Relaxed structures from a DFT study of B on Se's site in free-standing monolayer 2H-WSe2

They can include metastable forms and reference structures, such as a clean host or a free molecule. Learned potentials proposed many of the starting structures, and made any amorphous part.

A slab (BSe71W36, charge +2, net moment 1 μB), relaxed in r2SCAN+rVV10:
108
Lattice="19.7951 0 0 -9.8975 17.143 0 0 0 19" pbc="T T F"
Se 0 1.913 7.812
Se -1.668 4.823 7.768
Se 1.669 4.821 7.772
Se 9.898 13.309 7.85
Se -8.196 16.145 7.783
Se 8.2 16.148 7.787
Se 3.304 1.914 7.85
Se 6.602 1.91 7.882
Se 9.898 1.91 7.89
Se 13.194 1.91 7.881
Se 16.491 1.914 7.851
Se 4.957 4.768 7.875
Se 8.253 4.757 7.894
Se 11.542 4.758 7.893
Se 14.838 4.769 7.873
Se -3.314 7.633 7.868
Se 0.001 7.645 7.861
Se 3.315 7.632 7.87
Se 6.602 7.615 7.882
Se 9.897 7.612 7.885
Se 13.193 7.616 7.88
Se -4.947 10.477 7.872
Se -1.648 10.491 7.866
Se 1.65 10.491 7.867
Se 4.948 10.477 7.874
Se 8.246 10.46 7.877
Se 11.549 10.46 7.875
Se -6.585 13.313 7.864
Se -3.295 13.334 7.874
Se 0.001 13.344 7.877
Se 3.297 13.334 7.875
Se 6.587 13.314 7.866
Se -4.924 16.189 7.857
Se -1.644 16.197 7.887
Se 1.646 16.197 7.888
Se 4.925 16.188 7.857
W 9.904 17.03 9.42
W 6.594 0.006 9.546
W 13.203 0.006 9.547
W 4.94 2.859 9.537
W 14.855 2.861 9.536
W -1.64 2.983 9.455
W 1.64 2.977 9.456
W -3.284 5.71 9.521
W -0.002 5.682 9.482
W 3.283 5.71 9.524
W -4.954 8.579 9.544
W -1.659 8.586 9.528
W 1.66 8.586 9.529
W 4.954 8.578 9.546
W -3.297 11.429 9.541
W 0 11.436 9.54
W 3.299 11.429 9.543
W 6.597 11.42 9.542
W 9.898 11.423 9.535
W 13.199 11.419 9.54
W -4.948 14.292 9.533
W -1.65 14.286 9.547
W 1.652 14.286 9.548
W 4.95 14.293 9.535
W 8.252 14.28 9.508
W 11.545 14.28 9.507
W -6.604 17.113 9.503
W 6.602 17.114 9.504
W 9.898 0.01 9.557
W 8.245 2.851 9.561
W 11.551 2.851 9.56
W 6.598 5.715 9.552
W 9.897 5.718 9.561
W 13.198 5.715 9.551
W 8.248 8.563 9.552
W 11.547 8.563 9.551
B -0.009 1.783 10.224
Se 3.213 1.907 11.139
Se 16.581 1.91 11.139
Se 6.575 1.906 11.219
Se 9.898 1.906 11.232
Se 13.221 1.907 11.219
Se -1.611 4.758 11.197
Se 1.609 4.755 11.195
Se 4.931 4.763 11.205
Se 8.244 4.76 11.225
Se 11.551 4.76 11.224
Se 14.864 4.765 11.204
Se -3.294 7.617 11.194
Se 0 7.601 11.165
Se 3.294 7.617 11.197
Se 6.594 7.619 11.221
Se 9.898 7.621 11.227
Se 13.202 7.619 11.219
Se -4.947 10.481 11.213
Se -1.646 10.477 11.207
Se 1.646 10.477 11.208
Se 4.948 10.481 11.215
Se 8.25 10.476 11.211
Se 11.546 10.476 11.21
Se -6.607 13.339 11.193
Se -3.307 13.336 11.208
Se 0.001 13.335 11.215
Se 3.308 13.336 11.21
Se 6.61 13.341 11.194
Se 9.899 13.337 11.186
Se -8.272 16.21 11.167
Se -4.965 16.196 11.2
Se -1.654 16.191 11.216
Se 1.656 16.192 11.216
Se 4.966 16.197 11.202
Se 8.275 16.212 11.165

A slab (BSe71W36, charge +1), relaxed in r2SCAN+rVV10:
108
Lattice="19.7951 0 0 -9.8975 17.143 0 0 0 19" pbc="T T F"
Se -0.006 1.901 7.803
Se 3.365 1.88 7.781
Se 16.43 1.893 7.769
Se -1.661 4.76 7.848
Se 1.661 4.83 7.783
Se 4.974 4.776 7.848
Se 8.207 16.141 7.772
Se -8.256 16.18 7.848
Se 6.623 1.905 7.861
Se 9.901 1.906 7.874
Se 13.176 1.909 7.867
Se 8.264 4.767 7.876
Se 11.547 4.77 7.884
Se 14.838 4.769 7.874
Se -3.307 7.622 7.884
Se -0.008 7.645 7.856
Se 3.312 7.641 7.861
Se 6.611 7.63 7.876
Se 9.908 7.625 7.889
Se 13.199 7.625 7.897
Se -4.95 10.476 7.895
Se -1.657 10.477 7.888
Se 1.646 10.482 7.875
Se 4.951 10.479 7.874
Se 8.255 10.472 7.884
Se 11.553 10.475 7.896
Se -6.599 13.324 7.884
Se -3.302 13.327 7.888
Se -0.007 13.33 7.878
Se 3.287 13.325 7.866
Se 6.592 13.313 7.867
Se 9.9 13.323 7.875
Se -4.931 16.171 7.857
Se -1.647 16.184 7.874
Se 1.636 16.185 7.866
Se 4.927 16.178 7.857
W 18.049 2.784 9.45
W 1.748 2.91 9.412
W 3.321 0.016 9.499
W 6.597 0 9.532
W 9.896 0.001 9.54
W 13.182 -0.001 9.525
W 16.522 0.016 9.477
W 14.853 2.848 9.519
W 4.952 2.862 9.502
W 8.255 2.858 9.539
W 11.543 2.861 9.544
W -3.292 5.706 9.535
W 0.023 5.727 9.498
W 3.307 5.715 9.502
W 6.607 5.719 9.533
W -1.65 8.563 9.545
W 1.649 8.571 9.531
W 4.953 8.577 9.539
W -0.001 11.429 9.547
W 3.299 11.427 9.54
W 6.6 11.424 9.544
W -8.251 14.296 9.535
W -4.956 14.289 9.546
W -1.651 14.285 9.547
W 1.647 14.285 9.538
W 4.941 14.273 9.525
W 8.243 14.296 9.519
W 9.791 17.097 9.451
W 9.901 5.72 9.553
W 13.198 5.711 9.552
W -4.945 8.574 9.562
W 8.255 8.572 9.553
W 11.549 8.573 9.563
W -6.595 11.431 9.563
W -3.302 11.428 9.558
W 9.896 11.431 9.552
B 0.105 1.973 10.224
Se -1.608 4.682 11.134
Se -8.295 16.266 11.135
Se 3.268 1.915 11.157
Se 6.585 1.911 11.19
Se 9.896 1.903 11.21
Se 13.203 1.898 11.192
Se 16.519 1.875 11.187
Se 1.644 4.729 11.155
Se 14.858 4.745 11.201
Se 4.947 4.76 11.179
Se 8.246 4.761 11.209
Se 11.549 4.759 11.218
Se -3.289 7.598 11.216
Se 0.008 7.603 11.195
Se 3.299 7.605 11.19
Se 6.597 7.618 11.208
Se 9.899 7.62 11.226
Se 13.202 7.614 11.225
Se -4.946 10.478 11.231
Se -1.646 10.469 11.215
Se 1.651 10.47 11.206
Se 4.947 10.476 11.21
Se 8.246 10.479 11.218
Se 11.545 10.483 11.226
Se -3.303 13.341 11.216
Se 0.002 13.335 11.212
Se 3.298 13.335 11.203
Se 6.596 13.342 11.193
Se -6.611 13.352 11.217
Se 9.889 13.352 11.201
Se -4.96 16.206 11.195
Se -1.655 16.196 11.206
Se 1.65 16.189 11.203
Se 4.967 16.201 11.161
Se 8.234 16.225 11.185

A slab (BSe71W36, charge +1, net moment 2 μB), relaxed in r2SCAN+rVV10:
108
Lattice="19.7951 0 0 -9.8975 17.143 0 0 0 19" pbc="T T F"
Se -0.001 1.906 7.793
Se 3.344 1.895 7.796
Se 16.453 1.893 7.795
Se -1.661 4.806 7.796
Se 1.664 4.815 7.784
Se -0.001 7.647 7.846
Se -8.217 16.158 7.797
Se -4.927 16.178 7.847
Se 4.925 16.178 7.846
Se 8.21 16.153 7.785
Se 6.615 1.907 7.863
Se 9.898 1.906 7.871
Se 13.182 1.908 7.863
Se 4.962 4.771 7.856
Se 8.256 4.764 7.875
Se 11.543 4.763 7.876
Se 14.836 4.768 7.858
Se -3.309 7.631 7.864
Se 3.312 7.635 7.861
Se 6.605 7.623 7.874
Se 9.899 7.619 7.877
Se 13.194 7.623 7.876
Se -4.949 10.476 7.871
Se -1.651 10.485 7.868
Se 1.651 10.484 7.867
Se 4.949 10.477 7.868
Se 8.248 10.47 7.874
Se 11.55 10.469 7.875
Se -6.591 13.319 7.863
Se -3.295 13.329 7.869
Se -0.001 13.335 7.868
Se 3.294 13.329 7.867
Se 6.591 13.316 7.861
Se 9.897 13.318 7.856
Se -1.643 16.19 7.869
Se 1.642 16.188 7.868
W 1.703 2.905 9.425
W 18.093 2.888 9.43
W 9.883 17.074 9.425
W 6.599 0 9.527
W 9.898 0.003 9.538
W 13.194 0.001 9.526
W 4.944 2.855 9.509
W 8.252 2.856 9.54
W 11.543 2.855 9.54
W 14.855 2.852 9.511
W -3.29 5.711 9.511
W 0.007 5.719 9.484
W 3.292 5.713 9.507
W 6.601 5.715 9.535
W 9.9 5.719 9.545
W 13.198 5.714 9.537
W -4.948 8.577 9.54
W -1.651 8.574 9.526
W 1.652 8.573 9.524
W 4.952 8.578 9.538
W 8.252 8.57 9.544
W 11.545 8.568 9.545
W -6.595 11.426 9.54
W -3.301 11.427 9.538
W 0.001 11.433 9.536
W 3.301 11.428 9.536
W 6.595 11.423 9.538
W 9.899 11.427 9.535
W -8.248 14.291 9.509
W -4.948 14.286 9.527
W -1.648 14.286 9.537
W 1.647 14.284 9.536
W 4.948 14.284 9.524
W 8.246 14.293 9.508
W -6.593 17.141 9.487
W 6.599 17.136 9.484
B 0.021 1.894 10.24
Se 3.247 1.904 11.147
Se 16.549 1.895 11.149
Se -1.614 4.721 11.149
Se -8.273 16.237 11.147
Se 6.583 1.907 11.192
Se 9.897 1.903 11.21
Se 13.212 1.905 11.192
Se 1.623 4.727 11.154
Se 4.937 4.757 11.182
Se 8.246 4.761 11.207
Se 11.552 4.759 11.207
Se 14.861 4.754 11.185
Se -3.291 7.606 11.192
Se 0.001 7.604 11.178
Se 3.295 7.608 11.189
Se 6.596 7.617 11.206
Se 9.898 7.619 11.216
Se 13.202 7.617 11.207
Se -4.947 10.478 11.21
Se -1.647 10.473 11.2
Se 1.649 10.472 11.199
Se 4.947 10.478 11.208
Se 8.249 10.48 11.206
Se 11.547 10.479 11.207
Se -6.607 13.346 11.192
Se -3.303 13.337 11.201
Se -0.001 13.334 11.205
Se 3.303 13.337 11.199
Se 6.606 13.343 11.189
Se 9.896 13.347 11.183
Se -4.963 16.2 11.182
Se -1.654 16.193 11.201
Se 1.654 16.191 11.2
Se 4.963 16.198 11.177
Se 8.265 16.232 11.154

A slab (BSe71W36, net moment 1 μB), relaxed in r2SCAN+rVV10:
108
Lattice="19.7951 0 0 -9.8975 17.143 0 0 0 19" pbc="T T F"
Se -0.002 1.902 7.786
Se 3.359 1.886 7.787
Se 16.437 1.888 7.782
Se -1.659 4.783 7.828
Se 1.66 4.806 7.807
Se -8.231 16.17 7.82
Se 8.214 16.155 7.793
Se 6.62 1.904 7.863
Se 9.899 1.905 7.877
Se 13.177 1.905 7.864
Se 4.964 4.77 7.858
Se 8.256 4.766 7.879
Se 11.545 4.767 7.881
Se 14.838 4.767 7.868
Se -3.306 7.628 7.874
Se -0.002 7.642 7.856
Se 3.308 7.633 7.867
Se 6.605 7.626 7.881
Se 9.901 7.623 7.889
Se 13.196 7.624 7.887
Se -4.949 10.476 7.887
Se -1.652 10.478 7.882
Se 1.649 10.48 7.877
Se 4.95 10.477 7.881
Se 8.25 10.475 7.884
Se 11.549 10.476 7.888
Se -6.593 13.323 7.872
Se -3.296 13.326 7.879
Se -0.002 13.329 7.879
Se 3.291 13.325 7.872
Se 6.591 13.318 7.866
Se 9.898 13.329 7.871
Se -4.928 16.174 7.854
Se -1.643 16.185 7.872
Se 1.64 16.185 7.87
Se 4.927 16.176 7.853
W 18.08 2.827 9.439
W 1.714 2.867 9.429
W 9.861 17.109 9.437
W 3.314 0.013 9.49
W 13.189 -0.002 9.527
W 16.499 0.011 9.481
W 14.848 2.846 9.512
W 4.95 2.853 9.507
W 8.251 2.857 9.541
W 11.546 2.858 9.542
W -3.292 5.712 9.522
W 0.01 5.726 9.498
W 3.298 5.714 9.512
W 6.602 5.716 9.538
W 13.198 5.713 9.544
W -1.65 8.567 9.539
W 1.649 8.57 9.535
W 4.949 8.573 9.544
W -3.299 11.427 9.55
W 0 11.427 9.546
W 3.298 11.427 9.544
W 6.599 11.429 9.546
W 9.897 11.433 9.546
W -8.24 14.298 9.521
W -4.95 14.283 9.536
W -1.649 14.285 9.543
W 1.648 14.284 9.541
W 4.945 14.279 9.529
W 8.237 14.298 9.516
W -3.295 17.141 9.529
W 0 17.141 9.541
W 9.899 5.716 9.55
W -4.946 8.571 9.552
W 8.25 8.574 9.552
W 11.549 8.574 9.555
W -6.597 11.432 9.551
B 0.039 1.963 10.286
Se -1.617 4.698 11.143
Se -8.278 16.256 11.14
Se 3.264 1.904 11.16
Se 6.586 1.905 11.192
Se 9.898 1.903 11.207
Se 13.208 1.901 11.193
Se 16.531 1.889 11.168
Se 1.631 4.714 11.152
Se 14.86 4.747 11.19
Se 4.94 4.753 11.183
Se 8.245 4.76 11.209
Se 11.551 4.759 11.212
Se -3.29 7.601 11.206
Se 0.003 7.602 11.193
Se 3.294 7.603 11.198
Se 6.596 7.617 11.21
Se 9.898 7.62 11.218
Se 13.201 7.615 11.216
Se -4.948 10.477 11.218
Se -1.648 10.469 11.21
Se 1.65 10.469 11.207
Se 4.948 10.477 11.211
Se 8.249 10.484 11.214
Se 11.546 10.485 11.216
Se -3.302 13.338 11.209
Se 0 13.333 11.209
Se 3.301 13.336 11.205
Se 6.601 13.347 11.197
Se -6.606 13.351 11.205
Se 9.895 13.36 11.189
Se -4.961 16.202 11.183
Se -1.654 16.193 11.204
Se 1.653 16.191 11.203
Se 4.965 16.201 11.171
Se 8.258 16.242 11.158

A slab (BSe71W36, charge +1), relaxed in HSE06:
108
Lattice="19.7233 0 0 -9.8616 17.0809 0 0 0 19" pbc="T T F"
Se -0.007 1.894 7.819
Se 3.356 1.873 7.785
Se 16.374 1.887 7.776
Se 1.657 4.816 7.786
Se 4.957 4.759 7.85
Se 8.178 16.083 7.776
Se 6.6 1.897 7.863
Se 9.865 1.898 7.875
Se 13.129 1.903 7.87
Se -1.656 4.738 7.861
Se 8.235 4.75 7.876
Se 11.507 4.752 7.884
Se 14.785 4.751 7.878
Se -3.294 7.592 7.887
Se -0.009 7.614 7.862
Se 3.3 7.613 7.864
Se 6.588 7.603 7.876
Se 9.872 7.597 7.889
Se 13.151 7.596 7.897
Se -4.933 10.437 7.897
Se -1.652 10.437 7.89
Se 1.639 10.442 7.876
Se 4.933 10.441 7.875
Se 8.225 10.436 7.884
Se 11.511 10.438 7.897
Se -6.577 13.278 7.887
Se -3.292 13.278 7.89
Se -0.008 13.28 7.88
Se 3.275 13.276 7.868
Se 6.569 13.265 7.87
Se 9.863 13.276 7.878
Se -8.23 16.124 7.86
Se -4.915 16.113 7.861
Se -1.642 16.125 7.876
Se 1.63 16.126 7.868
Se 4.909 16.119 7.859
W 1.745 2.904 9.414
W 3.309 0.019 9.502
W 6.573 -0.001 9.53
W 9.86 0 9.538
W 13.134 -0.001 9.524
W 16.461 0.014 9.48
W 8.226 2.848 9.536
W 14.798 2.837 9.521
W 17.98 2.763 9.459
W 4.939 2.854 9.503
W 11.501 2.85 9.541
W 0.027 5.703 9.503
W 3.298 5.696 9.503
W 6.584 5.699 9.53
W 9.867 5.698 9.548
W 16.438 5.686 9.538
W -1.645 8.531 9.546
W 1.642 8.539 9.531
W 4.936 8.546 9.536
W 8.225 8.542 9.548
W -0.002 11.386 9.545
W 3.286 11.385 9.538
W 6.576 11.382 9.541
W -8.223 14.24 9.538
W -4.94 14.237 9.546
W -1.645 14.233 9.545
W 1.64 14.232 9.536
W 4.923 14.221 9.524
W 8.212 14.244 9.522
W 9.74 17.036 9.459
W 13.15 5.69 9.55
W -4.927 8.54 9.56
W 11.507 8.541 9.559
W -6.573 11.39 9.56
W -3.291 11.385 9.556
W 9.859 11.39 9.55
B 0.122 1.969 10.237
Se -1.605 4.666 11.133
Se -8.266 16.205 11.133
Se 3.264 1.912 11.157
Se 6.565 1.905 11.186
Se 9.861 1.896 11.203
Se 13.151 1.891 11.189
Se 16.452 1.863 11.191
Se 1.645 4.717 11.157
Se 4.932 4.745 11.175
Se 8.218 4.745 11.202
Se 11.506 4.742 11.212
Se 14.801 4.728 11.2
Se -3.278 7.572 11.214
Se 0.008 7.575 11.193
Se 3.289 7.58 11.186
Se 6.575 7.591 11.202
Se 9.862 7.592 11.217
Se 13.152 7.586 11.219
Se -4.93 10.439 11.224
Se -1.641 10.431 11.21
Se 1.645 10.431 11.201
Se 4.929 10.438 11.204
Se 8.216 10.44 11.212
Se 11.503 10.443 11.219
Se -6.586 13.302 11.214
Se -3.292 13.291 11.21
Se 0.001 13.285 11.206
Se 3.285 13.286 11.197
Se 6.57 13.29 11.189
Se 9.852 13.3 11.2
Se -4.941 16.146 11.192
Se -1.649 16.136 11.201
Se 1.643 16.13 11.197
Se 4.946 16.14 11.159
Se 8.196 16.163 11.191

A slab (BSe71W36, charge +1, net moment 2 μB), relaxed in HSE06:
108
Lattice="19.7233 0 0 -9.8616 17.0809 0 0 0 19" pbc="T T F"
Se -0.002 1.898 7.804
Se 3.334 1.889 7.8
Se 16.392 1.885 7.801
Se -1.655 4.787 7.804
Se 1.659 4.803 7.786
Se -8.189 16.097 7.803
Se 8.175 16.09 7.786
Se 6.592 1.9 7.867
Se 9.862 1.899 7.877
Se 13.134 1.901 7.87
Se 8.227 4.747 7.88
Se 11.502 4.746 7.883
Se 14.783 4.75 7.865
Se 4.946 4.754 7.86
Se -3.297 7.602 7.871
Se -0.002 7.62 7.851
Se 3.3 7.609 7.864
Se 6.581 7.595 7.879
Se 9.863 7.591 7.882
Se 13.147 7.594 7.883
Se -4.932 10.438 7.878
Se -1.646 10.447 7.874
Se 1.644 10.446 7.872
Se 4.93 10.439 7.873
Se 8.218 10.431 7.879
Se 11.508 10.43 7.881
Se -6.568 13.27 7.869
Se -3.284 13.28 7.875
Se -0.003 13.286 7.874
Se 3.28 13.281 7.872
Se 6.566 13.265 7.865
Se 9.861 13.268 7.861
Se -4.91 16.12 7.852
Se -1.638 16.131 7.875
Se 1.635 16.129 7.874
Se 4.905 16.118 7.85
W 1.699 2.9 9.424
W 18.025 2.873 9.433
W 9.84 17.008 9.426
W 3.292 -0.001 9.489
W 6.574 0.001 9.529
W 9.862 0.003 9.54
W 13.146 -0.001 9.528
W 4.928 2.847 9.51
W 8.222 2.846 9.541
W 11.501 2.844 9.543
W 14.801 2.842 9.515
W -3.28 5.688 9.515
W 0.011 5.7 9.486
W 3.283 5.695 9.508
W 6.578 5.694 9.536
W 9.864 5.697 9.547
W 13.152 5.692 9.54
W -4.93 8.545 9.543
W -1.644 8.543 9.529
W 1.645 8.541 9.526
W 4.934 8.547 9.538
W 8.222 8.539 9.546
W 11.503 8.537 9.548
W -6.572 11.385 9.542
W -3.29 11.385 9.541
W 0 11.391 9.538
W 3.288 11.387 9.537
W 6.57 11.381 9.538
W 9.863 11.385 9.537
W -8.22 14.237 9.512
W -4.931 14.234 9.53
W -1.644 14.234 9.539
W 1.64 14.232 9.537
W 4.93 14.232 9.525
W 8.214 14.238 9.509
W 6.574 17.07 9.485
B 0.036 1.883 10.245
Se 3.238 1.9 11.145
Se 16.488 1.885 11.149
Se -1.606 4.704 11.147
Se -8.245 16.177 11.144
Se 6.559 1.9 11.19
Se 9.86 1.896 11.209
Se 13.164 1.897 11.19
Se 1.621 4.713 11.153
Se 4.92 4.741 11.18
Se 8.216 4.744 11.205
Se 11.51 4.742 11.206
Se 14.807 4.736 11.187
Se -3.279 7.578 11.191
Se 0.002 7.577 11.177
Se 3.284 7.582 11.187
Se 6.572 7.589 11.203
Se 9.861 7.592 11.214
Se 13.153 7.589 11.207
Se -4.93 10.44 11.209
Se -1.642 10.436 11.199
Se 1.643 10.433 11.196
Se 4.928 10.439 11.205
Se 8.218 10.442 11.204
Se 11.505 10.441 11.206
Se -6.584 13.298 11.191
Se -3.292 13.288 11.2
Se -0.002 13.286 11.204
Se 3.29 13.288 11.196
Se 6.581 13.293 11.187
Se 9.859 13.298 11.182
Se -4.947 16.142 11.18
Se -1.649 16.135 11.199
Se 1.647 16.131 11.199
Se 4.944 16.137 11.176
Se 8.232 16.168 11.154

A slab (BSe71W36, net moment 1 μB), relaxed in HSE06:
108
Lattice="19.7233 0 0 -9.8616 17.0809 0 0 0 19" pbc="T T F"
Se -0.003 1.895 7.796
Se 3.35 1.878 7.791
Se 16.375 1.881 7.785
Se -1.654 4.765 7.833
Se 1.656 4.792 7.809
Se -8.203 16.112 7.828
Se 8.183 16.096 7.796
Se 6.597 1.897 7.867
Se 9.863 1.898 7.881
Se 13.128 1.898 7.868
Se 8.227 4.749 7.883
Se 11.503 4.749 7.885
Se 14.784 4.749 7.872
Se 4.947 4.754 7.863
Se -3.294 7.599 7.878
Se -0.002 7.614 7.861
Se 3.296 7.606 7.872
Se 6.581 7.599 7.885
Se 9.865 7.596 7.893
Se 13.148 7.596 7.891
Se -4.932 10.437 7.892
Se -1.647 10.44 7.886
Se 1.643 10.441 7.881
Se 4.932 10.439 7.885
Se 8.221 10.438 7.888
Se 11.507 10.438 7.892
Se -6.57 13.275 7.877
Se -3.285 13.278 7.884
Se -0.003 13.281 7.883
Se 3.279 13.277 7.877
Se 6.567 13.27 7.871
Se 9.862 13.281 7.877
Se -4.91 16.115 7.859
Se -1.637 16.126 7.877
Se 1.634 16.126 7.874
Se 4.908 16.117 7.858
W 18.01 2.814 9.439
W 1.71 2.86 9.428
W 9.819 17.047 9.439
W 3.303 0.015 9.492
W 13.14 -0.002 9.528
W 16.438 0.011 9.483
W 4.934 2.844 9.509
W 8.222 2.847 9.541
W 11.504 2.847 9.543
W 14.793 2.835 9.514
W -3.282 5.691 9.524
W 0.012 5.703 9.499
W 3.288 5.694 9.513
W 6.578 5.695 9.539
W 13.149 5.692 9.545
W -1.644 8.535 9.54
W 1.643 8.538 9.535
W 4.932 8.542 9.545
W 0 11.385 9.546
W 3.286 11.386 9.545
W 6.575 11.388 9.547
W 9.861 11.392 9.548
W -8.211 14.245 9.524
W -4.933 14.231 9.537
W -1.643 14.233 9.544
W 1.642 14.232 9.541
W 4.927 14.227 9.53
W 8.207 14.246 9.518
W -3.283 17.079 9.53
W -0.001 17.079 9.541
W 9.864 5.695 9.551
W -4.928 8.54 9.552
W 8.22 8.543 9.553
W 11.507 8.543 9.556
W -6.574 11.391 9.552
W -3.287 11.386 9.551
B 0.045 1.963 10.294
Se -1.612 4.681 11.139
Se 1.627 4.698 11.15
Se -8.249 16.197 11.138
Se 3.254 1.899 11.159
Se 6.563 1.898 11.19
Se 9.862 1.896 11.205
Se 13.159 1.893 11.191
Se 16.468 1.881 11.167
Se 4.923 4.736 11.181
Se 8.216 4.743 11.206
Se 11.509 4.742 11.209
Se 14.806 4.729 11.187
Se -3.279 7.573 11.204
Se 0.003 7.573 11.19
Se 3.282 7.576 11.195
Se 6.572 7.589 11.208
Se 9.862 7.592 11.215
Se 13.153 7.587 11.213
Se -4.93 10.439 11.214
Se -1.642 10.431 11.207
Se 1.644 10.431 11.205
Se 4.93 10.439 11.208
Se 8.219 10.445 11.212
Se 11.504 10.446 11.214
Se -6.583 13.302 11.204
Se -3.291 13.289 11.206
Se 0 13.284 11.206
Se 3.289 13.288 11.202
Se 6.577 13.299 11.195
Se 9.858 13.311 11.188
Se -4.943 16.143 11.181
Se -1.648 16.134 11.202
Se 1.647 16.132 11.2
Se 4.946 16.142 11.169
Se 8.224 16.182 11.159

A slab (BSe71W36, charge -1), relaxed in r2SCAN+rVV10:
108
Lattice="19.7951 0 0 -9.8975 17.143 0 0 0 19" pbc="T T F"
Se 0.001 1.904 7.771
Se 3.342 1.89 7.814
Se 16.455 1.89 7.814
Se -1.658 4.804 7.814
Se 1.659 4.805 7.814
Se -8.215 16.161 7.815
Se 8.215 16.161 7.814
Se 6.614 1.902 7.879
Se 9.898 1.904 7.897
Se 13.182 1.902 7.879
Se 4.954 4.764 7.88
Se 8.251 4.762 7.898
Se 11.545 4.762 7.898
Se 14.842 4.764 7.88
Se -3.305 7.633 7.879
Se 0 7.645 7.864
Se 3.306 7.633 7.879
Se 6.6 7.62 7.898
Se 9.898 7.618 7.905
Se 13.195 7.62 7.898
Se -4.948 10.476 7.897
Se -1.65 10.484 7.889
Se 1.651 10.484 7.889
Se 4.949 10.476 7.897
Se 8.248 10.473 7.898
Se 11.548 10.473 7.898
Se -6.588 13.32 7.879
Se -3.292 13.328 7.889
Se 0 13.333 7.893
Se 3.293 13.328 7.889
Se 6.589 13.32 7.879
Se 9.898 13.328 7.88
Se -4.925 16.177 7.864
Se -1.642 16.187 7.889
Se 1.642 16.187 7.889
Se 4.926 16.177 7.864
W 1.668 2.867 9.438
W 18.128 2.867 9.438
W 9.898 17.121 9.438
W 4.944 2.841 9.524
W 14.852 2.841 9.523
W -3.283 5.717 9.523
W 0 5.72 9.498
W 3.284 5.717 9.523
W -1.65 8.575 9.544
W 1.651 8.575 9.544
W -8.237 14.297 9.524
W -4.945 14.283 9.544
W 4.946 14.283 9.544
W 8.238 14.297 9.523
W -6.593 17.139 9.498
W -3.295 17.141 9.544
W 3.296 17.141 9.544
W 6.593 17.139 9.498
W 8.246 2.854 9.559
W 11.55 2.854 9.559
W 6.596 5.712 9.556
W 9.898 5.711 9.566
W 13.2 5.712 9.556
W -4.945 8.57 9.559
W 4.945 8.57 9.559
W 8.246 8.572 9.566
W 11.55 8.572 9.566
W -6.597 11.432 9.559
W -3.296 11.429 9.558
W 0 11.429 9.557
W 3.297 11.429 9.558
W 6.598 11.432 9.559
W 9.898 11.431 9.556
W -1.649 14.285 9.557
W 1.65 14.285 9.557
W 0 17.14 9.559
B 0.001 1.904 10.343
Se 3.236 1.899 11.158
Se 6.579 1.901 11.211
Se 9.898 1.902 11.223
Se 13.217 1.901 11.211
Se 16.56 1.899 11.158
Se -1.613 4.709 11.158
Se 1.614 4.709 11.158
Se 4.924 4.747 11.194
Se 14.872 4.747 11.194
Se 8.241 4.758 11.225
Se 11.555 4.758 11.225
Se -3.286 7.602 11.21
Se 0 7.599 11.192
Se 3.287 7.603 11.211
Se 6.592 7.614 11.225
Se 9.898 7.618 11.229
Se 13.204 7.614 11.225
Se -4.947 10.477 11.223
Se -1.648 10.47 11.219
Se 1.648 10.47 11.219
Se 4.947 10.477 11.223
Se 8.249 10.484 11.225
Se 11.547 10.484 11.225
Se -3.303 13.337 11.22
Se 0 13.333 11.222
Se 3.304 13.337 11.219
Se -6.605 13.352 11.211
Se 6.606 13.352 11.211
Se 9.898 13.362 11.194
Se -8.275 16.248 11.158
Se -4.965 16.2 11.193
Se -1.655 16.191 11.22
Se 1.656 16.191 11.219
Se 4.966 16.2 11.192
Se 8.275 16.247 11.158
